Relaxed structures from a DFT study of Cd on Sn's site in free-standing monolayer 1T-SnS2

They can include metastable forms and reference structures, such as a clean host or a free molecule. Learned potentials proposed many of the starting structures, and made any amorphous part.

A slab (CdS72Sn35, charge +1, net moment 1 μB), relaxed in r2SCAN+rVV10:
108
Lattice="21.931 0 0 -10.9655 18.9928 0 0 0 19" pbc="T T F"
S 2.066 1.148 7.607
S 19.865 1.149 7.606
S 0 4.297 7.745
S 5.699 1.113 7.804
S 16.232 1.113 7.802
S 3.72 4.278 7.874
S 18.211 4.278 7.875
S -1.846 7.443 7.94
S 1.845 7.443 7.938
S 9.18 1.047 8.026
S 12.75 1.047 8.025
S 7.356 4.249 7.977
S 10.966 4.224 8.023
S 14.576 4.249 7.979
S 5.505 7.413 8.007
S 9.143 7.381 8.042
S 12.789 7.381 8.043
S 16.426 7.413 8.01
S 0 10.594 8.037
S 7.308 10.547 8.075
S 10.966 10.493 8.056
S 14.623 10.547 8.078
S -3.673 10.59 8.06
S 3.673 10.59 8.058
S -5.515 13.737 8.114
S -1.839 13.729 8.089
S 1.838 13.729 8.088
S 5.514 13.737 8.111
S 9.123 13.658 8.093
S 12.809 13.658 8.095
S 10.966 16.677 8.052
S -7.445 16.859 8.106
S -3.672 16.866 8.06
S -0.001 16.878 8.083
S 3.671 16.867 8.058
S 7.445 16.859 8.102
Cd 0 0.132 8.656
Sn 3.832 0.155 9.04
Sn 18.099 0.154 9.038
Sn -1.805 3.166 9.191
Sn 1.806 3.166 9.19
Sn 0 6.336 9.334
Sn 5.502 3.21 9.373
Sn 16.43 3.21 9.374
Sn -3.646 6.34 9.407
Sn 3.647 6.34 9.404
Sn 7.355 0.006 9.468
Sn 10.966 0.003 9.53
Sn 14.576 0.005 9.466
Sn 9.146 3.17 9.483
Sn 12.786 3.169 9.484
Sn 7.306 6.328 9.487
Sn 10.966 6.318 9.514
Sn 14.626 6.328 9.489
Sn -5.476 9.489 9.521
Sn -1.825 9.505 9.48
Sn 1.825 9.505 9.479
Sn 5.476 9.489 9.518
Sn 9.122 9.451 9.536
Sn 12.809 9.451 9.537
Sn 10.966 12.535 9.528
Sn 0 12.666 9.547
Sn -1.832 15.825 9.549
Sn 1.831 15.825 9.548
Sn 7.315 12.627 9.573
Sn 14.616 12.626 9.575
Sn -3.659 12.67 9.561
Sn 3.659 12.67 9.559
Sn 9.231 15.707 9.582
Sn 12.699 15.706 9.584
Sn -5.503 15.842 9.561
Sn 5.502 15.841 9.557
S 0 2.019 10.513
S 3.598 2.027 10.702
S 18.334 2.025 10.702
S -1.807 5.211 10.77
S 1.809 5.212 10.769
S -5.6 18.041 10.837
S 5.6 18.04 10.835
S 7.268 2.121 10.898
S 14.663 2.12 10.897
S 5.445 5.241 10.9
S 16.486 5.24 10.902
S -3.637 8.412 10.939
S 0 8.396 10.896
S 3.637 8.412 10.936
S 10.966 2.119 10.972
S 9.124 5.259 10.962
S 12.806 5.259 10.963
S 7.287 8.4 10.988
S 10.965 8.407 10.996
S 14.644 8.4 10.991
S 9.127 11.531 11.021
S 12.803 11.531 11.022
S -5.482 11.602 11.025
S -1.827 11.594 10.998
S 1.828 11.594 10.996
S 5.482 11.602 11.022
S -7.355 14.818 11.042
S -3.676 14.798 11.026
S 0 14.779 11.018
S 3.676 14.798 11.023
S 7.354 14.818 11.038
S -1.849 17.952 10.994
S 1.85 17.952 10.993
S 10.964 14.517 11.065
S -9.984 17.671 11.394
S 9.977 17.671 11.392

A slab (CdS72Sn35, charge +1, net moment 1 μB), relaxed in rev-vdW-DF2:
108
Lattice="22.0974 0 0 -11.0487 19.1369 0 0 0 19" pbc="T T F"
S 2.092 1.172 7.566
S 20.002 1.172 7.567
S -0.002 4.338 7.733
S 5.747 1.123 7.794
S 16.348 1.122 7.796
S 3.751 4.316 7.867
S 18.344 4.316 7.868
S -1.862 7.5 7.94
S 1.858 7.5 7.939
S 9.25 1.056 8.027
S 12.845 1.056 8.028
S 7.411 4.281 7.974
S 11.047 4.254 8.021
S 14.683 4.281 7.975
S 9.21 7.435 8.029
S 12.884 7.435 8.029
S 5.544 7.47 8.003
S 16.55 7.469 8.003
S 11.047 10.578 8.031
S -0.002 10.673 8.035
S 11.047 16.815 8.038
S 7.36 10.63 8.058
S 14.734 10.63 8.058
S -3.7 10.669 8.052
S 3.697 10.669 8.052
S -5.554 13.842 8.098
S -1.852 13.833 8.084
S 1.849 13.834 8.084
S 5.551 13.842 8.098
S 9.188 13.778 8.077
S 12.906 13.776 8.075
S -7.499 16.982 8.08
S -3.695 16.996 8.052
S -0.001 17.009 8.083
S 3.693 16.997 8.054
S 7.495 16.982 8.081
Cd -0.002 0.146 8.588
Sn 3.856 0.153 9.03
Sn 18.239 0.153 9.032
Sn -1.821 3.19 9.19
Sn 1.818 3.19 9.189
Sn 5.542 3.233 9.386
Sn 16.553 3.233 9.387
Sn -3.676 6.388 9.424
Sn -0.002 6.383 9.352
Sn 3.673 6.388 9.423
Sn 7.409 0.006 9.484
Sn 14.686 0.006 9.486
Sn 9.214 3.195 9.502
Sn 12.881 3.195 9.503
Sn 7.36 6.377 9.499
Sn 11.047 6.369 9.522
Sn 14.735 6.377 9.499
Sn 9.19 9.526 9.533
Sn 12.904 9.527 9.533
Sn -5.52 9.562 9.527
Sn -1.841 9.577 9.497
Sn 1.838 9.577 9.497
Sn 5.517 9.562 9.527
Sn 11.047 12.638 9.519
Sn 11.047 0.004 9.554
Sn 7.37 12.726 9.573
Sn 14.725 12.726 9.572
Sn -3.688 12.767 9.57
Sn -0.002 12.762 9.563
Sn 3.685 12.767 9.571
Sn 9.297 15.837 9.594
Sn 12.797 15.835 9.591
Sn -1.846 15.945 9.564
Sn 1.843 15.945 9.564
Sn -5.544 15.963 9.565
Sn 5.541 15.963 9.566
S -0.001 1.998 10.502
S 3.617 2.033 10.721
S 18.477 2.033 10.722
S -1.821 5.241 10.801
S 1.818 5.241 10.801
S 7.319 2.138 10.933
S 14.775 2.138 10.934
S 5.485 5.278 10.934
S 16.609 5.279 10.935
S -0.002 8.458 10.934
S -5.651 18.18 10.858
S 5.649 18.179 10.86
S 11.047 2.139 11.012
S 9.193 5.304 10.994
S 12.901 5.304 10.994
S -3.669 8.476 10.972
S 3.666 8.476 10.972
S 7.344 8.468 11.013
S 11.047 8.479 11.014
S 14.75 8.468 11.013
S 9.198 11.623 11.034
S 12.896 11.623 11.034
S -5.529 11.692 11.047
S -1.844 11.683 11.031
S 1.841 11.683 11.031
S 5.526 11.692 11.048
S -1.867 18.088 11.032
S 1.864 18.088 11.032
S 11.048 14.625 11.087
S -7.41 14.931 11.063
S -3.707 14.91 11.053
S -0.002 14.891 11.053
S 3.704 14.909 11.054
S 7.406 14.93 11.064
S -10.061 17.8 11.433
S 10.052 17.799 11.434

A slab (CdS72Sn35), relaxed in rev-vdW-DF2:
108
Lattice="22.0974 0 0 -11.0487 19.1369 0 0 0 19" pbc="T T F"
S 2.049 1.161 7.752
S 20.049 1.162 7.751
S 0 4.347 7.87
S 5.699 1.111 7.965
S 16.398 1.112 7.963
S 3.736 4.311 8.007
S 18.362 4.311 8.007
S 11.05 16.74 7.996
S 11.049 4.247 8.145
S 7.399 4.271 8.106
S 14.699 4.271 8.106
S 9.209 7.428 8.141
S 12.889 7.429 8.141
S -1.857 7.51 8.053
S 1.857 7.509 8.052
S 5.541 7.467 8.115
S 16.556 7.467 8.116
S 11.049 10.573 8.131
S 0 10.685 8.142
S 9.238 1.054 8.16
S 12.859 1.055 8.159
S 7.358 10.625 8.158
S 14.74 10.626 8.161
S -3.695 10.675 8.156
S 3.695 10.674 8.154
S -5.543 13.842 8.197
S -1.849 13.845 8.196
S 1.848 13.845 8.194
S 5.542 13.842 8.193
S 9.178 13.77 8.162
S 12.92 13.771 8.165
S -7.474 16.989 8.178
S -3.699 17.005 8.182
S 0 17.016 8.207
S 3.698 17.006 8.179
S 7.474 16.989 8.173
Cd 0 0.049 8.86
Sn 3.791 0.137 9.222
Sn 18.307 0.136 9.219
Sn -1.803 3.187 9.348
Sn 1.803 3.187 9.348
Sn 5.522 3.226 9.53
Sn 16.576 3.226 9.529
Sn -3.67 6.393 9.541
Sn 0 6.388 9.473
Sn 3.67 6.393 9.541
Sn 7.382 0.008 9.622
Sn 14.716 0.008 9.62
Sn 9.208 3.192 9.628
Sn 12.89 3.192 9.627
Sn 7.356 6.377 9.614
Sn 11.049 6.369 9.634
Sn 14.741 6.377 9.615
Sn 9.192 9.535 9.635
Sn 12.905 9.535 9.636
Sn -5.523 9.571 9.631
Sn -1.841 9.585 9.604
Sn 1.841 9.585 9.603
Sn 5.523 9.571 9.629
Sn 11.049 12.661 9.602
Sn 11.049 0.007 9.676
Sn 7.386 12.744 9.669
Sn 14.711 12.745 9.672
Sn -3.696 12.776 9.674
Sn 0 12.772 9.671
Sn 3.696 12.776 9.671
Sn 9.335 15.886 9.668
Sn 12.761 15.887 9.672
Sn -5.57 15.963 9.675
Sn -1.854 15.952 9.685
Sn 1.854 15.952 9.683
Sn 5.57 15.963 9.671
S 0 2.093 10.71
S 3.624 2.061 10.888
S 18.474 2.061 10.886
S -1.827 5.28 10.932
S 1.827 5.28 10.932
S 0 8.478 11.043
S -5.662 18.166 11.007
S 5.663 18.165 11.003
S 7.323 2.142 11.07
S 11.049 2.141 11.135
S 14.775 2.141 11.069
S 5.488 5.293 11.058
S 9.195 5.307 11.11
S 12.902 5.306 11.11
S 16.609 5.292 11.058
S -3.672 8.494 11.079
S 3.673 8.494 11.077
S 7.347 8.471 11.118
S 11.048 8.477 11.117
S 14.75 8.47 11.119
S 9.204 11.617 11.128
S 12.892 11.617 11.13
S -5.534 11.697 11.145
S -1.845 11.693 11.134
S 1.846 11.693 11.133
S 5.534 11.697 11.142
S -7.423 14.924 11.146
S 7.422 14.923 11.143
S 11.047 14.623 11.16
S -3.712 14.911 11.163
S 0.001 14.897 11.166
S 3.712 14.911 11.161
S -9.995 17.876 11.249
S 9.987 17.875 11.248
S -1.868 18.091 11.156
S 1.87 18.091 11.154

A slab (CdS72Sn35, charge -1, net moment 1 μB), relaxed in rev-vdW-DF2:
108
Lattice="22.0974 0 0 -11.0487 19.1369 0 0 0 19" pbc="T T F"
S 11.032 16.908 7.931
S -7.354 17.016 7.935
S 1.898 1.132 7.996
S 5.541 1.077 7.991
S 9.218 1.067 7.998
S 12.9 1.064 8.018
S 11.057 4.248 8.016
S 14.75 4.243 8.042
S -0.012 4.271 8.048
S 3.672 4.265 8.037
S 7.364 4.254 8.013
S -1.841 7.444 8.027
S 1.835 7.45 8.017
S 5.522 7.441 8.013
S 9.208 7.434 8.01
S 12.898 7.429 8.014
S 16.582 7.428 8.025
S -3.681 10.626 7.997
S -0.001 10.633 8.002
S 3.679 10.631 8.001
S 7.358 10.617 8
S 11.048 10.615 7.995
S 14.739 10.609 7.991
S -5.518 13.811 7.963
S -1.837 13.82 7.984
S 1.838 13.822 7.995
S 5.513 13.817 7.992
S 9.186 13.791 7.984
S 12.9 13.779 7.959
S -3.672 17.015 7.972
S 0.004 17.014 7.996
S 3.678 17.014 8.008
S 7.341 17.022 7.994
S 16.585 1.067 8.054
S 20.203 1.111 8.059
S 18.433 4.241 8.077
Sn 3.652 0.011 9.445
Sn -5.547 15.956 9.43
Sn 9.234 15.971 9.446
Sn 12.854 15.964 9.395
Cd 0 0 9.506
Sn 7.356 0.003 9.469
Sn 11.049 0 9.487
Sn 1.814 3.165 9.547
Sn 5.507 3.188 9.5
Sn 9.203 3.189 9.492
Sn 12.898 3.187 9.509
Sn -3.674 6.376 9.526
Sn 0.004 6.371 9.519
Sn 3.678 6.377 9.504
Sn 7.362 6.376 9.496
Sn 11.05 6.376 9.496
Sn 14.738 6.373 9.511
Sn -5.525 9.568 9.487
Sn -1.841 9.569 9.491
Sn 1.842 9.568 9.49
Sn 5.524 9.568 9.488
Sn 9.207 9.568 9.486
Sn 12.89 9.567 9.484
Sn -3.69 12.763 9.462
Sn -0.002 12.76 9.477
Sn 3.687 12.76 9.479
Sn 7.37 12.759 9.475
Sn 11.044 12.765 9.463
Sn 14.722 12.76 9.453
Sn -1.85 15.95 9.465
Sn 1.845 15.948 9.482
Sn 5.542 15.948 9.481
Sn 3.692 19.133 9.509
Sn 7.397 19.125 9.546
Sn -1.805 3.173 9.599
Sn 16.596 3.18 9.553
S -7.381 14.892 10.908
S -3.699 14.892 10.934
S 7.373 14.869 10.947
S 11.06 14.861 10.941
S -9.149 18.023 10.938
S -5.531 18.069 10.93
S 3.711 2.116 10.994
S 7.372 2.123 10.969
S 11.045 2.122 10.978
S 14.718 2.121 11.006
S 1.864 5.35 11
S 5.537 5.32 10.986
S 9.211 5.314 10.979
S 12.885 5.316 10.99
S 16.565 5.328 11.014
S -1.853 5.362 11.026
S -3.691 8.529 10.985
S 0.001 8.524 10.983
S 3.69 8.52 10.977
S 7.37 8.504 10.975
S 11.05 8.502 10.973
S 14.73 8.51 10.977
S -5.532 11.707 10.95
S -1.849 11.708 10.959
S 1.84 11.703 10.965
S 5.526 11.694 10.964
S 9.212 11.684 10.962
S 12.89 11.69 10.951
S -0.009 14.888 10.957
S 3.682 14.882 10.963
S 9.143 18.001 11.002
S -1.85 18.072 10.957
S 1.829 18.069 10.976
S 5.502 18.058 10.992
S 18.399 2.121 11.054
S 0.017 2.236 11.069

A slab (CdS72Sn35, charge -2), relaxed in rev-vdW-DF2:
108
Lattice="22.0974 0 0 -11.0487 19.1369 0 0 0 19" pbc="T T F"
S 1.949 1.123 7.982
S 5.549 1.062 8.036
S 9.215 1.066 8.027
S 12.88 1.066 8.023
S 16.548 1.063 8.028
S 20.151 1.123 7.976
S 0.002 4.274 7.985
S 3.696 4.273 8.034
S 7.368 4.254 8.04
S 11.048 4.253 8.038
S 14.728 4.254 8.034
S 18.402 4.274 8.027
S 5.533 7.448 8.026
S 9.208 7.442 8.04
S 12.888 7.442 8.038
S 16.565 7.449 8.022
S -1.843 7.456 7.999
S 1.844 7.455 8.001
S -3.684 10.633 8.008
S 0 10.637 8.001
S 3.684 10.631 8.008
S 7.365 10.622 8.027
S 11.049 10.628 8.04
S 14.733 10.623 8.027
S -5.514 13.814 8.007
S -1.838 13.819 8.004
S 1.837 13.818 8.002
S 5.515 13.812 8.003
S 9.196 13.799 8.034
S 12.903 13.8 8.036
S 11.051 16.888 7.982
S -7.346 16.999 7.993
S -3.671 17.005 8.007
S -0.001 17.01 8.009
S 3.671 17.005 8.001
S 7.348 16.998 7.986
Cd 0 -0.001 9.503
Sn 3.621 0 9.504
Sn 7.352 0 9.504
Sn 11.049 0 9.502
Sn 14.745 0 9.497
Sn 18.476 0 9.495
Sn -1.811 3.136 9.495
Sn 1.811 3.136 9.5
Sn 5.5 3.175 9.521
Sn 9.2 3.186 9.52
Sn 12.898 3.186 9.516
Sn 16.597 3.175 9.513
Sn -3.676 6.367 9.496
Sn 0 6.351 9.479
Sn 3.676 6.367 9.5
Sn 7.359 6.374 9.521
Sn 11.049 6.379 9.522
Sn 14.738 6.374 9.516
Sn -5.524 9.568 9.502
Sn -1.841 9.56 9.483
Sn 1.841 9.56 9.484
Sn 5.525 9.568 9.503
Sn 9.208 9.576 9.521
Sn 12.889 9.576 9.52
Sn -7.372 12.769 9.504
Sn -3.689 12.762 9.488
Sn 0 12.758 9.485
Sn 3.69 12.762 9.486
Sn 7.373 12.769 9.502
Sn 11.049 12.786 9.521
Sn -9.238 16 9.504
Sn -5.548 15.961 9.488
Sn -1.848 15.95 9.489
Sn 1.849 15.95 9.485
Sn 5.549 15.961 9.481
Sn 9.238 16 9.5
S 3.701 2.137 11.015
S 7.378 2.131 11.002
S 11.05 2.126 10.997
S 14.722 2.131 10.995
S 18.396 2.137 11.007
S -0.001 2.25 11.018
S -1.854 5.335 10.963
S 1.853 5.337 10.966
S 5.533 5.323 11.001
S 9.212 5.318 11.005
S 12.888 5.317 11.001
S 16.564 5.322 10.995
S -3.684 8.512 10.975
S 0 8.506 10.963
S 3.684 8.513 10.978
S 7.365 8.505 10.999
S 11.05 8.5 11.005
S 14.733 8.504 10.996
S -5.517 11.688 10.98
S -1.84 11.693 10.967
S 1.841 11.694 10.966
S 5.518 11.689 10.979
S 9.205 11.683 11.002
S 12.892 11.682 11.002
S -7.354 14.863 10.972
S -3.68 14.882 10.97
S 0.001 14.883 10.968
S 3.682 14.884 10.965
S 7.354 14.864 10.968
S 11.048 14.863 11.015
S -9.1 18.012 11.024
S 9.099 18.013 11.019
S -5.5 18.074 10.972
S -1.832 18.071 10.98
S 1.835 18.071 10.977
S 5.501 18.075 10.965
